Relaxed point defects in CsDySSe (R3m)

Each is one defect in a periodic cell, named by the atoms that it adds and removes. Nearby atoms may have rearranged, and its site needn't be the most stable one. Unless it was free, the lattice is the bulk crystal's, which may come from another functional.

Se in place of one Dy atom (Cs12Dy11S12Se13, charge -1), relaxed in r2SCAN+rVV10:
48
Lattice="-8.2473 2.3808 -8.169 -2.0618 -8.3327 -8.169 -10.3091 1.1904 8.169" pbc="T T T"
Dy -10.295 -3.571 -12.156
S -6.191 -5.975 -10.753
S -10.301 -5.957 -10.725
S -12.347 -2.405 -10.726
S -8.251 -2.434 -10.743
Cs -16.515 -4.78 -8.25
Cs -12.384 -4.813 -8.187
Cs -8.243 -4.833 -8.194
Cs -6.222 -1.306 -8.191
Cs -10.275 -1.225 -8.225
Cs -4.229 -4.748 -8.134
Cs -14.334 -1.137 -8.124
Se -8.137 -7.182 -5.63
Se -4.056 -7.169 -5.609
Se -18.545 -3.585 -5.613
Se -14.399 -3.568 -5.594
Se -12.337 -0.028 -5.553
Se -8.255 -0.022 -5.57
Se -10.3 -3.611 -5.531
Se -6.242 -3.573 -5.541
Dy -14.45 -6.039 -4.098
Dy -6.185 -6.031 -4.057
Dy -16.496 -2.4 -3.994
Dy -4.128 -2.424 -3.979
Dy -10.305 1.207 -3.976
Dy -6.183 1.199 -3.984
Dy -14.502 1.282 -3.985
Dy -12.405 -2.309 -3.903
Dy -8.219 -2.325 -3.867
Se -10.345 -4.785 -3.402
S -14.454 -1.198 -2.574
S -2.077 -1.229 -2.571
S -12.357 2.371 -2.556
S -12.648 -4.7 -2.481
S -6.163 -1.157 -2.529
S -10.302 -1.117 -2.509
S -16.503 2.156 -2.453
S -7.963 -4.675 -2.449
Cs -10.319 -3.546 -0.007
Cs -12.46 -0.028 -0.019
Cs -4.043 -0.032 -0.022
Cs -8.237 0.055 0.083
Se -10.413 1.135 2.537
Se -12.394 -2.415 2.584
Se -8.244 -2.413 2.56
Se -14.509 1.151 2.563
Dy -10.251 -1.129 4.179
Cs -10.253 1.162 8.078

Se in place of one Dy atom (Cs12Dy11S12Se13, charge -3), loosely relaxed in r2SCAN+rVV10:
48
Lattice="-8.2473 2.3808 -8.169 -2.0618 -8.3327 -8.169 -10.3091 1.1904 8.169" pbc="T T T"
Dy -10.301 -3.539 -12.15
S -6.233 -5.894 -10.758
S -8.272 -2.387 -10.758
S -10.313 -5.92 -10.715
S -12.298 -2.332 -10.708
Cs -16.56 -4.751 -8.286
Cs -4.253 -4.741 -8.176
Cs -10.239 -1.051 -8.207
Cs -12.336 -4.7 -8.132
Cs -8.318 -4.739 -8.15
Cs -6.241 -1.536 -7.972
Se -7.939 -7.131 -5.797
Se -14.479 -3.502 -5.663
Se -4.069 -7.119 -5.559
Se -18.547 -3.526 -5.614
Se -10.285 -3.406 -5.628
Se -8.234 0.063 -5.576
Se -6.167 -3.597 -5.482
Se -12.361 0.066 -5.538
Dy -14.382 -5.875 -4.05
Dy -12.356 -2.412 -4.005
Dy -16.504 -2.323 -3.99
Dy -4.122 -2.346 -3.966
Dy -10.313 1.219 -3.979
Dy -6.189 1.23 -3.988
Dy -14.495 1.341 -3.982
Dy -6.252 -5.947 -3.929
Dy -8.287 -2.414 -3.946
Se -9.956 -7.229 -3.266
S -14.455 -1.153 -2.633
S -2.042 -1.125 -2.623
S -12.652 -4.589 -2.477
S -10.31 -1.148 -2.529
S -6.144 -1.097 -2.55
S -12.343 2.388 -2.504
S -7.942 -4.534 -2.393
S -16.75 1.679 -2.092
Cs -10.312 -3.611 -0.157
Cs -12.328 -7.006 -0.105
Cs -12.527 -0.069 -0.093
Cs -3.951 -0.005 -0.081
Cs -6.041 -3.421 0.024
Cs -8.239 0.091 0.045
Se -10.554 1.17 2.398
Se -8.268 -2.322 2.542
Se -12.393 -2.386 2.562
Se -14.504 1.211 2.564
Dy -10.316 -1.064 4.075

Se in place of one Dy atom (Cs12Dy11S12Se13, charge -5), relaxed in r2SCAN+rVV10:
48
Lattice="-8.2473 2.3808 -8.169 -2.0618 -8.3327 -8.169 -10.3091 1.1904 8.169" pbc="T T T"
Dy -10.406 -3.582 -12.164
S -6.219 -5.922 -10.778
S -8.352 -2.555 -10.771
S -10.315 -5.949 -10.71
S -12.327 -2.336 -10.677
Cs -4.337 -4.798 -8.157
Cs -16.517 -4.728 -8.248
Cs -10.163 -1.069 -8.231
Cs -8.355 -4.794 -8.13
Cs -12.32 -4.729 -8.114
Cs -6.188 -1.542 -8.027
Cs -14.1 -0.878 -8.014
Se -7.906 -7.395 -6.102
Se -14.461 -3.513 -5.66
Se -4.159 -7.131 -5.553
Se -18.575 -3.523 -5.633
Se -10.293 -3.368 -5.611
Se -8.228 0.104 -5.599
Se -6.283 -3.637 -5.472
Se -12.368 0.076 -5.425
Dy -14.361 -5.925 -4.075
Dy -12.366 -2.382 -3.986
Dy -4.187 -2.416 -3.972
Dy -16.513 -2.34 -3.984
Dy -10.353 1.262 -3.969
Dy -6.184 1.251 -4.021
Dy -6.675 -5.981 -3.868
Dy -8.28 -2.313 -3.912
Dy -14.68 1.525 -3.908
Se -9.244 -6.632 -3.245
S -2.089 -1.195 -2.697
S -14.488 -1.162 -2.605
S -6.084 -1.002 -2.569
S -12.7 -4.599 -2.476
S -10.354 -1.133 -2.518
S -12.308 2.37 -2.46
S -16.917 1.581 -2.198
S -7.768 -4.094 -2.128
Cs -12.216 -7.044 -0.246
Cs -10.358 -3.662 -0.196
Cs -12.501 -0.06 -0.077
Cs -3.722 -0.074 -0.142
Cs -8.29 -0.034 -0.015
Se -12.496 -2.453 2.51
Se -8.305 -2.387 2.529
Se -10.449 1.101 2.481
Se -14.491 1.19 2.543
Dy -10.369 -1.234 4.115

Se in place of one Dy atom (Cs12Dy11S12Se13, charge -2, atomic moments summing to 0.6 μB), loosely relaxed in r2SCAN+rVV10:
48
Lattice="-8.2473 2.3808 -8.169 -2.0618 -8.3327 -8.169 -10.3091 1.1904 8.169" pbc="T T T"
Dy -10.296 -3.576 -12.157
S -6.201 -5.981 -10.765
S -8.246 -2.447 -10.754
S -10.298 -5.953 -10.722
S -12.334 -2.395 -10.73
Cs -16.56 -4.729 -8.309
Cs -12.353 -4.801 -8.156
Cs -8.263 -4.833 -8.161
Cs -6.234 -1.336 -8.198
Cs -10.261 -1.134 -8.246
Cs -4.274 -4.723 -8.113
Cs -14.289 -1.132 -8.125
Se -10.267 -3.441 -5.685
Se -8.127 -7.21 -5.62
Se -4.062 -7.159 -5.613
Se -18.538 -3.575 -5.608
Se -14.413 -3.59 -5.622
Se -8.243 0.01 -5.593
Se -6.225 -3.576 -5.544
Se -12.326 -0.036 -5.53
Dy -14.459 -6.045 -4.13
Dy -6.208 -6.013 -4.034
Dy -16.46 -2.406 -3.992
Dy -4.146 -2.411 -3.977
Dy -14.471 1.232 -3.979
Dy -10.297 1.203 -3.988
Dy -6.199 1.188 -3.993
Dy -12.28 -2.437 -3.933
Dy -8.283 -2.383 -3.924
Se -10.477 -4.884 -3.009
S -14.406 -1.235 -2.597
S -2.07 -1.218 -2.6
S -6.17 -1.155 -2.546
S -10.291 -1.097 -2.504
S -16.499 2.077 -2.452
S -12.35 2.374 -2.547
S -12.793 -4.695 -2.425
S -7.93 -4.614 -2.438
Cs -12.275 -7.138 -0.129
Cs -10.319 -3.485 0.045
Cs -12.473 -0.024 -0.045
Cs -4.03 -0.034 -0.03
Cs -8.219 0.045 0.067
Se -10.414 1.106 2.52
Se -14.524 1.155 2.533
Se -12.407 -2.412 2.589
Se -8.222 -2.419 2.552
Dy -10.243 -1.149 4.171

Se in place of one Dy atom (Cs12Dy11S12Se13, charge -4, atomic moments summing to 0.7 μB), loosely relaxed in r2SCAN+rVV10:
48
Lattice="-8.2473 2.3808 -8.169 -2.0618 -8.3327 -8.169 -10.3091 1.1904 8.169" pbc="T T T"
Dy -10.371 -3.573 -12.156
S -6.229 -5.911 -10.768
S -8.318 -2.457 -10.763
S -10.312 -5.939 -10.711
S -12.349 -2.359 -10.704
Cs -4.314 -4.775 -8.155
Cs -16.525 -4.75 -8.244
Cs -10.226 -1.083 -8.206
Cs -12.33 -4.733 -8.113
Cs -8.338 -4.749 -8.147
Cs -6.215 -1.509 -8.036
Se -7.887 -7.264 -6.005
Se -18.568 -3.528 -5.622
Se -14.468 -3.515 -5.649
Se -10.294 -3.402 -5.609
Se -8.23 0.089 -5.601
Se -4.138 -7.123 -5.546
Se -6.247 -3.625 -5.481
Se -12.373 0.068 -5.48
Dy -14.369 -5.913 -4.05
Dy -12.361 -2.397 -3.988
Dy -4.172 -2.4 -3.973
Dy -16.512 -2.332 -3.988
Dy -10.334 1.239 -3.981
Dy -6.186 1.237 -4.006
Dy -6.536 -5.998 -3.891
Dy -8.292 -2.341 -3.947
Dy -14.592 1.459 -3.948
Se -9.477 -6.787 -3.212
S -2.069 -1.188 -2.664
S -14.476 -1.144 -2.626
S -6.122 -1.054 -2.56
S -12.685 -4.595 -2.467
S -10.336 -1.137 -2.521
S -12.304 2.361 -2.479
S -7.843 -4.281 -2.262
S -16.789 1.708 -2.2
Cs -12.276 -7.039 -0.174
Cs -10.338 -3.651 -0.183
Cs -12.497 -0.061 -0.07
Cs -3.816 -0.069 -0.135
Cs -8.263 0.029 0.013
Cs -5.95 -3.348 0.097
Se -12.458 -2.432 2.539
Se -8.282 -2.356 2.53
Se -10.465 1.123 2.483
Se -14.491 1.191 2.558
Dy -10.345 -1.175 4.103

Cs in place of one S atom (Cs13Dy12S11Se12, charge +3), relaxed in r2SCAN+rVV10:
48
Lattice="-8.2473 2.3808 -8.169 -2.0618 -8.3327 -8.169 -10.3091 1.1904 8.169" pbc="T T T"
Cs -10.304 -5.95 -16.32
Se -12.261 -4.819 -13.597
Dy -10.291 -3.14 -12.439
S -6.294 -6.018 -10.697
S -12.269 -2.429 -10.717
S -8.361 -2.437 -10.698
Cs -10.341 -5.964 -10.548
Cs -4.144 -4.79 -8.157
Cs -16.509 -4.742 -8.184
Cs -10.275 -1.167 -8.161
Cs -6.22 -1.194 -8.158
Cs -8.071 -4.657 -7.902
Cs -12.567 -4.623 -7.904
Se -12.628 -0.148 -5.691
Se -8.219 -7.163 -5.529
Se -14.516 -3.581 -5.473
Se -10.313 -3.536 -5.528
Se -6.125 -3.537 -5.48
Se -16.544 -0.066 -5.474
Se -18.648 -3.624 -5.438
Se -8.241 0.123 -5.427
Dy -10.708 0.96 -4.294
Dy -5.805 0.992 -4.266
Dy -14.355 -5.955 -3.899
Dy -6.162 -5.962 -3.942
Dy -10.27 -5.93 -3.948
Dy -16.544 -2.407 -3.877
Dy -12.438 -2.45 -3.908
Dy -8.244 -2.355 -3.942
Dy -4.107 -2.371 -3.879
Dy -14.526 1.167 -3.91
S -10.302 -1.092 -2.586
S -12.282 2.338 -2.587
S -12.352 -4.765 -2.499
S -8.222 -4.746 -2.55
S -14.464 -1.209 -2.495
S -2.047 -1.181 -2.507
S -6.176 -1.079 -2.547
S -16.488 2.399 -2.499
Cs -6.27 -3.618 -0.068
Cs -12.296 0.046 -0.13
Cs -10.298 -3.594 -0.016
Cs -4.088 0.02 0.008
Cs -8.228 -0.235 0.263
Se -12.354 -2.125 2.488
Se -14.205 1.079 2.49
Se -10.278 1.209 2.638
Dy -10.273 -1.12 4.269

Cs in place of one Se atom (Cs13Dy12S12Se11, charge +3), relaxed in r2SCAN+rVV10:
48
Lattice="-8.2473 2.3808 -8.169 -2.0618 -8.3327 -8.169 -10.3091 1.1904 8.169" pbc="T T T"
Dy -10.634 -3.416 -11.824
S -10.222 -5.915 -10.797
S -6.291 -5.908 -10.823
S -8.252 -2.513 -10.826
S -12.556 -2.298 -10.613
Cs -16.336 -4.877 -8.434
Cs -8.252 -4.774 -8.18
Cs -4.146 -4.795 -8.172
Cs -10.267 -1.177 -8.152
Cs -6.214 -1.212 -8.173
Cs -12.393 -4.793 -8.136
Cs -14.474 -1.233 -8.082
Cs -18.542 -3.588 -5.685
Se -8.26 -7.159 -5.617
Se -3.972 -7.104 -5.561
Se -10.32 -3.593 -5.616
Se -6.188 -3.586 -5.605
Se -12.338 0.005 -5.603
Se -8.123 0.087 -5.558
Se -14.566 -3.547 -5.529
Se -16.528 -0.147 -5.532
Dy -14.463 -5.956 -3.996
Dy -10.347 -5.987 -4.006
Dy -6.251 -5.961 -4.035
Dy -8.277 -2.455 -4.033
Dy -12.296 -2.372 -4.024
Dy -4.135 -2.403 -4.035
Dy -14.377 1.231 -4.028
Dy -10.271 1.197 -4.017
Dy -16.159 -2.198 -3.652
Dy -6.202 0.807 -3.649
S -12.394 -4.757 -2.591
S -8.272 -4.791 -2.596
S -10.27 -1.167 -2.621
S -2.109 -1.231 -2.623
S -16.491 2.339 -2.593
S -12.319 2.384 -2.625
S -6.195 -1.417 -2.44
S -14.228 -1.085 -2.442
Cs -10.315 -3.401 -0.261
Cs -8.277 -0.022 0.035
Cs -4.08 0.011 0.017
Cs -12.332 0.008 0.053
Se -12.355 -2.535 2.614
Se -10.344 1.157 2.601
Se -14.549 1.26 2.616
Dy -10.317 -1.234 4.171
Cs -10.454 1.092 7.897

Cs in place of one Dy atom (Cs13Dy11S12Se12, charge -2), relaxed in r2SCAN+rVV10:
48
Lattice="-8.2473 2.3808 -8.169 -2.0618 -8.3327 -8.169 -10.3091 1.1904 8.169" pbc="T T T"
Dy -10.307 -3.588 -12.149
S -10.303 -5.952 -10.69
S -6.257 -5.933 -10.741
S -8.265 -2.455 -10.742
S -12.285 -2.369 -10.709
Cs -16.515 -4.763 -8.245
Cs -10.244 -1.067 -8.231
Cs -12.344 -4.757 -8.127
Cs -8.297 -4.793 -8.116
Cs -4.315 -4.728 -8.116
Cs -6.249 -1.377 -8.118
Cs -14.217 -1.068 -8.106
Se -7.974 -7.268 -5.674
Se -10.28 -3.278 -5.674
Se -4.072 -7.166 -5.57
Se -18.547 -3.569 -5.609
Se -14.457 -3.563 -5.64
Se -8.239 0.053 -5.569
Se -6.195 -3.58 -5.51
Se -12.321 0.028 -5.52
Dy -14.46 -5.932 -4.015
Dy -16.498 -2.387 -3.996
Dy -12.39 -2.385 -3.982
Dy -4.118 -2.379 -3.976
Dy -14.446 1.173 -3.982
Dy -6.194 1.196 -3.98
Dy -6.153 -5.957 -3.935
Dy -8.234 -2.355 -3.935
Dy -10.291 1.198 -3.942
Cs -10.303 -5.952 -3.729
S -14.46 -1.209 -2.598
S -2.047 -1.184 -2.604
S -10.313 -1.176 -2.51
S -6.133 -1.124 -2.538
S -12.36 2.366 -2.511
S -12.798 -4.552 -2.394
S -7.822 -4.519 -2.353
S -16.524 1.905 -2.391
Cs -12.321 -7.117 -0.077
Cs -10.318 -3.594 -0.077
Cs -12.524 -0.092 -0.07
Cs -3.983 -0.008 -0.064
Cs -8.228 0.018 0.045
Se -8.25 -2.412 2.528
Se -10.567 1.041 2.459
Se -12.406 -2.437 2.57
Se -14.497 1.183 2.567
Dy -10.3 -1.227 4.155

Cs in place of one Dy atom (Cs13Dy11S12Se12, charge -1, atomic moments summing to 0.6 μB), relaxed in r2SCAN+rVV10:
48
Lattice="-8.2473 2.3808 -8.169 -2.0618 -8.3327 -8.169 -10.3091 1.1904 8.169" pbc="T T T"
Dy -10.295 -3.588 -12.146
S -10.302 -5.954 -10.679
S -6.238 -5.942 -10.73
S -12.285 -2.368 -10.706
S -8.261 -2.435 -10.731
Cs -10.229 -1.025 -8.307
Cs -16.514 -4.755 -8.224
Cs -8.307 -4.797 -8.125
Cs -4.276 -4.759 -8.112
Cs -12.369 -4.749 -8.133
Cs -6.259 -1.326 -8.116
Cs -14.242 -1.084 -8.102
Se -7.876 -7.403 -5.683
Se -10.352 -3.112 -5.685
Se -18.558 -3.579 -5.603
Se -14.449 -3.549 -5.605
Se -4.079 -7.173 -5.544
Se -6.224 -3.598 -5.516
Se -12.318 0.025 -5.536
Se -8.248 0.045 -5.545
Dy -14.463 -5.946 -4.034
Cs -10.246 -5.91 -4.004
Dy -16.53 -2.404 -3.993
Dy -4.114 -2.379 -3.998
Dy -6.189 1.204 -3.975
Dy -6.12 -5.945 -3.885
Dy -12.447 -2.383 -3.895
Dy -8.199 -2.333 -3.88
Dy -14.469 1.13 -3.903
Dy -10.287 1.2 -3.907
S -2.051 -1.184 -2.626
S -14.503 -1.228 -2.548
S -10.32 -1.181 -2.49
S -6.128 -1.128 -2.533
S -12.362 2.359 -2.489
S -12.715 -4.609 -2.422
S -7.863 -4.546 -2.359
S -16.532 2.01 -2.427
Cs -12.32 -7.115 -0.064
Cs -10.308 -3.601 -0.054
Cs -12.539 -0.102 -0.052
Cs -3.943 -0.011 -0.131
Cs -8.238 -0.012 0.034
Se -10.584 1.03 2.431
Se -12.414 -2.45 2.57
Se -8.236 -2.412 2.564
Se -14.509 1.182 2.568
Dy -10.315 -1.22 4.136

Dy in place of one S atom (Cs12Dy13S11Se12, charge +1, atomic moments summing to 1.6 μB), relaxed in r2SCAN+rVV10:
48
Lattice="-8.2473 2.3808 -8.169 -2.0618 -8.3327 -8.169 -10.3091 1.1904 8.169" pbc="T T T"
Dy -10.582 -3.289 -12.478
S -6.334 -5.99 -10.773
S -8.357 -2.496 -10.771
S -12.4 -2.372 -10.748
Dy -9.001 -5.202 -10.612
Cs -4.178 -4.754 -8.229
Cs -16.556 -4.747 -8.159
Cs -14.446 -1.197 -8.163
Cs -10.368 -1.246 -8.211
Cs -6.205 -1.241 -8.229
Cs -8.296 2.352 -8.166
Cs -12.455 -4.755 -8.144
Cs -8.044 -4.641 -7.701
Se -4.26 -7.166 -5.642
Se -14.46 -3.584 -5.566
Se -8.34 -0.108 -5.644
Se -12.387 -0.009 -5.569
Se -8.295 -7.172 -5.537
Se -10.361 -3.599 -5.536
Se -6.126 -3.537 -5.47
Se -18.7 -3.657 -5.373
Dy -6.08 0.806 -4.314
Dy -14.447 -5.959 -3.964
Dy -16.445 -2.356 -4.001
Dy -12.389 -2.395 -3.956
Dy -14.455 1.182 -3.957
Dy -10.351 1.169 -4.021
Dy -10.356 -5.979 -3.928
Dy -6.25 -5.971 -3.942
Dy -8.296 -2.427 -3.942
Dy -4.097 -2.367 -3.927
S -10.313 -1.187 -2.568
S -6.194 -1.222 -2.581
S -12.373 2.376 -2.569
S -12.41 -4.765 -2.521
S -8.272 -4.776 -2.516
S -14.456 -1.203 -2.544
S -2.054 -1.186 -2.528
S -16.518 2.348 -2.522
Cs -12.283 0.049 -0.121
Cs -10.327 -3.636 0.011
Cs -8.28 -0.068 0.02
Cs -4.202 -0.019 -0.044
Se -12.363 -2.181 2.445
Se -14.25 1.094 2.446
Se -8.274 -2.4 2.603
Se -10.316 1.184 2.635
Dy -10.321 -1.199 4.203

Dy in place of one S atom (Cs12Dy13S11Se12, charge +3, atomic moments summing to 1.4 μB), relaxed in r2SCAN+rVV10:
48
Lattice="-8.2473 2.3808 -8.169 -2.0618 -8.3327 -8.169 -10.3091 1.1904 8.169" pbc="T T T"
Se -8.495 -4.838 -13.336
Dy -9.861 -2.729 -12.26
Dy -11.199 -5.367 -11.757
S -12.127 -2.661 -10.867
S -6.12 -5.961 -10.607
S -8.025 -2.139 -10.58
Cs -14.505 -1.352 -8.272
Cs -8.234 -4.751 -8.154
Cs -8.197 2.3 -8.15
Cs -16.504 -4.763 -8.14
Cs -10.243 -1.158 -8.137
Cs -12.387 -4.661 -8.009
Se -4.199 -7.168 -5.819
Se -12.675 -0.284 -5.735
Se -8.244 -7.191 -5.605
Se -6.167 -3.539 -5.562
Se -14.544 -3.653 -5.527
Se -10.285 -3.526 -5.541
Se -8.294 0.214 -5.22
Dy -6.188 -5.976 -4.122
Dy -10.784 0.49 -4.097
Dy -10.243 -5.93 -3.987
Dy -4.105 -2.359 -3.991
Dy -14.498 1.15 -4.033
Dy -14.401 -5.993 -3.886
Dy -12.487 -2.623 -3.922
Dy -8.224 -2.459 -3.905
Dy -16.427 -2.383 -3.842
Dy -5.945 1.034 -3.804
S -12.032 2.379 -2.681
S -8.169 -4.833 -2.586
S -12.344 -4.877 -2.496
S -6.14 -1.314 -2.501
S -2.034 -1.252 -2.542
S -14.394 -1.157 -2.531
S -16.359 2.44 -2.526
S -10.406 -1.468 -2.448
Cs -12.366 0.225 -0.102
Cs -14.363 -3.472 -0.004
Cs -8.299 -0.074 -0.002
Cs -4.179 -0.118 -0.021
Cs -10.303 -3.769 0.056
Cs -16.446 0.093 0.118
Se -12.287 -1.945 2.399
Se -8.29 -2.441 2.62
Se -14.4 1.197 2.647
Se -10.268 1.293 2.594
Dy -10.145 -0.943 4.22

Dy in place of one S atom (Cs12Dy13S11Se12, charge +5), loosely relaxed in r2SCAN+rVV10:
48
Lattice="-8.2473 2.3808 -8.169 -2.0618 -8.3327 -8.169 -10.3091 1.1904 8.169" pbc="T T T"
Se -12.224 -4.845 -13.514
Dy -10.232 -2.874 -12.293
Dy -10.376 -5.973 -12.032
S -6.155 -6.003 -10.666
S -12.286 -2.407 -10.727
S -8.273 -2.324 -10.677
Cs -16.515 -4.759 -8.178
Cs -10.285 -1.151 -8.152
Cs -4.117 -4.77 -8.146
Cs -12.445 -4.688 -8.051
Cs -8.203 -4.733 -8.067
Cs -6.191 -1.182 -8.142
Se -12.73 -0.213 -5.722
Se -8.193 -7.157 -5.553
Se -14.533 -3.616 -5.518
Se -6.167 -3.563 -5.498
Se -10.294 -3.516 -5.548
Se -18.73 -3.672 -5.27
Se -8.246 0.177 -5.32
Dy -10.958 0.81 -4.198
Dy -5.554 0.904 -4.107
Dy -10.267 -5.929 -3.986
Dy -14.27 -5.968 -3.915
Dy -6.253 -5.934 -3.909
Dy -12.461 -2.532 -3.936
Dy -8.263 -2.452 -3.903
Dy -4.124 -2.382 -3.881
Dy -14.596 1.188 -3.941
Dy -16.442 -2.355 -3.833
S -10.348 -1.167 -2.596
S -12.354 2.339 -2.598
S -12.32 -4.789 -2.497
S -8.247 -4.765 -2.528
S -14.441 -1.193 -2.497
S -2.052 -1.183 -2.512
S -6.159 -1.12 -2.547
S -16.484 2.435 -2.5
Cs -6.32 -3.653 -0.075
Cs -12.257 0.074 -0.145
Cs -10.316 -3.598 -0.01
Cs -4.077 -0.003 0.02
Cs -8.226 -0.094 0.113
Se -12.347 -2.048 2.468
Se -14.141 1.047 2.476
Se -10.236 1.236 2.59
Se -8.333 -2.446 2.656
Dy -10.24 -1.034 4.252
Cs -10.302 1.188 8.125

Dy in place of one S atom (Cs12Dy13S11Se12, charge -1, atomic moments summing to 1.3 μB), relaxed in r2SCAN+rVV10:
48
Lattice="-8.2473 2.3808 -8.169 -2.0618 -8.3327 -8.169 -10.3091 1.1904 8.169" pbc="T T T"
Dy -10.32 -3.526 -12.769
S -12.206 -2.517 -10.799
S -8.404 -2.532 -10.757
S -6.182 -5.961 -10.666
Dy -10.306 -4.378 -10.022
Cs -16.477 -4.83 -8.224
Cs -14.381 -1.238 -8.174
Cs -6.216 -1.218 -8.147
Cs -10.303 -1.129 -8.071
Cs -12.642 -4.827 -7.933
Cs -7.939 -4.841 -7.921
Se -4.258 -7.202 -5.777
Se -18.441 -3.638 -5.742
Se -10.295 -3.596 -5.563
Se -8.259 -7.186 -5.529
Se -14.468 -3.573 -5.5
Se -6.139 -3.579 -5.496
Se -12.371 -0.01 -5.544
Se -8.243 0.025 -5.52
Dy -10.301 -5.973 -3.953
Dy -6.151 -6.012 -3.967
Dy -12.36 -2.386 -3.952
Dy -4.106 -2.373 -3.961
Dy -14.439 1.156 -3.957
Dy -10.311 1.24 -3.959
Dy -14.45 -5.98 -3.928
Dy -16.545 -2.426 -3.941
Dy -8.248 -2.386 -3.945
Dy -6.183 1.231 -3.948
S -6.182 -1.2 -2.553
S -12.362 -4.767 -2.538
S -8.21 -4.78 -2.531
S -14.446 -1.204 -2.534
S -10.301 -1.16 -2.54
S -2.061 -1.231 -2.513
S -16.5 2.341 -2.536
S -12.374 2.385 -2.533
Cs -14.401 -3.54 -0.051
Cs -10.271 -3.543 -0.054
Cs -12.367 0.083 -0.069
Cs -8.259 -0.059 0.03
Cs -4.238 -0.086 -0.043
Cs -18.548 3.529 -0.047
Se -12.365 -2.183 2.459
Se -8.248 -2.43 2.637
Se -14.443 1.202 2.619
Se -10.315 1.152 2.658
Dy -10.316 -1.227 4.21

Dy in place of one S atom (Cs12Dy13S11Se12, charge -3, atomic moments summing to 1.4 μB), loosely relaxed in r2SCAN+rVV10:
48
Lattice="-8.2473 2.3808 -8.169 -2.0618 -8.3327 -8.169 -10.3091 1.1904 8.169" pbc="T T T"
Dy -10.314 -3.554 -12.111
S -6.111 -5.924 -10.676
S -12.425 -2.311 -10.729
S -8.197 -2.307 -10.682
Dy -10.344 -5.93 -9.914
Cs -2.069 -8.325 -8.171
Cs -16.529 -4.748 -8.189
Cs -10.321 -1.237 -8.226
Cs -12.572 -4.591 -8.087
Cs -8.049 -4.635 -8.101
Se -8.258 -7.127 -5.599
Se -4.149 -7.119 -5.628
Se -18.555 -3.558 -5.568
Se -10.312 -3.569 -5.598
Se -6.16 -3.542 -5.579
Se -12.403 -0.008 -5.632
Se -8.252 -0.014 -5.623
Se -14.469 -3.537 -5.545
Dy -6.161 -5.951 -3.987
Dy -14.452 -5.937 -3.973
Dy -10.303 -5.935 -3.994
Dy -12.351 -2.352 -3.98
Dy -4.115 -2.364 -3.983
Dy -8.247 -2.344 -3.986
Dy -14.407 1.217 -3.983
Dy -10.331 1.19 -3.996
Dy -16.531 -2.387 -3.93
Dy -6.186 1.2 -3.935
S -12.359 -4.751 -2.558
S -8.245 -4.747 -2.554
S -6.166 -1.245 -2.561
S -16.491 2.405 -2.56
S -14.412 -1.161 -2.548
S -10.313 -1.234 -2.538
S -2.048 -1.166 -2.534
S -12.417 2.419 -2.537
Cs -4.182 0.025 -0.052
Cs -12.296 0.057 -0.068
Cs -10.32 -3.589 -0.021
Cs -6.22 -3.575 -0.043
Cs -14.382 -3.522 -0.016
Cs -16.442 0.044 -0.013
Cs -8.216 -0.222 0.056
Se -8.247 -2.401 2.621
Se -12.359 -2.343 2.565
Se -14.41 1.203 2.568
Se -10.299 1.21 2.579
Dy -10.317 -1.19 4.194

Dy in place of one S atom (Cs12Dy13S11Se12, charge +2, atomic moments summing to 1 μB), loosely relaxed in r2SCAN+rVV10:
48
Lattice="-8.2473 2.3808 -8.169 -2.0618 -8.3327 -8.169 -10.3091 1.1904 8.169" pbc="T T T"
Dy -10.612 -3.295 -12.528
S -6.351 -5.991 -10.76
S -8.367 -2.509 -10.76
S -12.385 -2.38 -10.758
Dy -8.867 -5.125 -10.591
Cs -16.551 -4.755 -8.167
Cs -12.433 -4.759 -8.154
Cs -4.19 -4.754 -8.236
Cs -6.21 -1.252 -8.237
Cs -10.386 -1.245 -8.199
Cs -8.064 -4.648 -7.626
Se -4.257 -7.194 -5.635
Se -14.448 -3.599 -5.573
Se -8.361 -0.092 -5.637
Se -12.412 -0.024 -5.562
Se -8.29 -7.176 -5.523
Se -10.361 -3.592 -5.521
Se -6.123 -3.536 -5.451
Se -18.7 -3.655 -5.367
Dy -6.1 0.787 -4.363
Dy -16.417 -2.337 -4.068
Dy -14.407 -5.974 -3.978
Dy -10.407 1.134 -4.035
Dy -10.34 -5.97 -3.918
Dy -6.253 -5.975 -3.925
Dy -12.394 -2.404 -3.946
Dy -8.3 -2.429 -3.924
Dy -4.097 -2.367 -3.914
Dy -14.464 1.182 -3.948
S -14.469 -1.212 -2.553
S -10.319 -1.186 -2.564
S -6.193 -1.202 -2.591
S -12.372 2.37 -2.565
S -12.418 -4.772 -2.524
S -8.27 -4.775 -2.507
S -2.051 -1.183 -2.534
S -16.528 2.345 -2.525
Cs -12.299 0.042 -0.127
Cs -10.331 -3.628 0.004
Cs -6.193 -3.574 -0.003
Cs -8.279 -0.06 0.015
Cs -4.21 -0.037 -0.029
Cs -0.035 -0.021 -0.007
Se -12.366 -2.175 2.458
Se -14.251 1.091 2.459
Se -8.28 -2.382 2.596
Se -10.299 1.194 2.626
Dy -10.315 -1.16 4.191
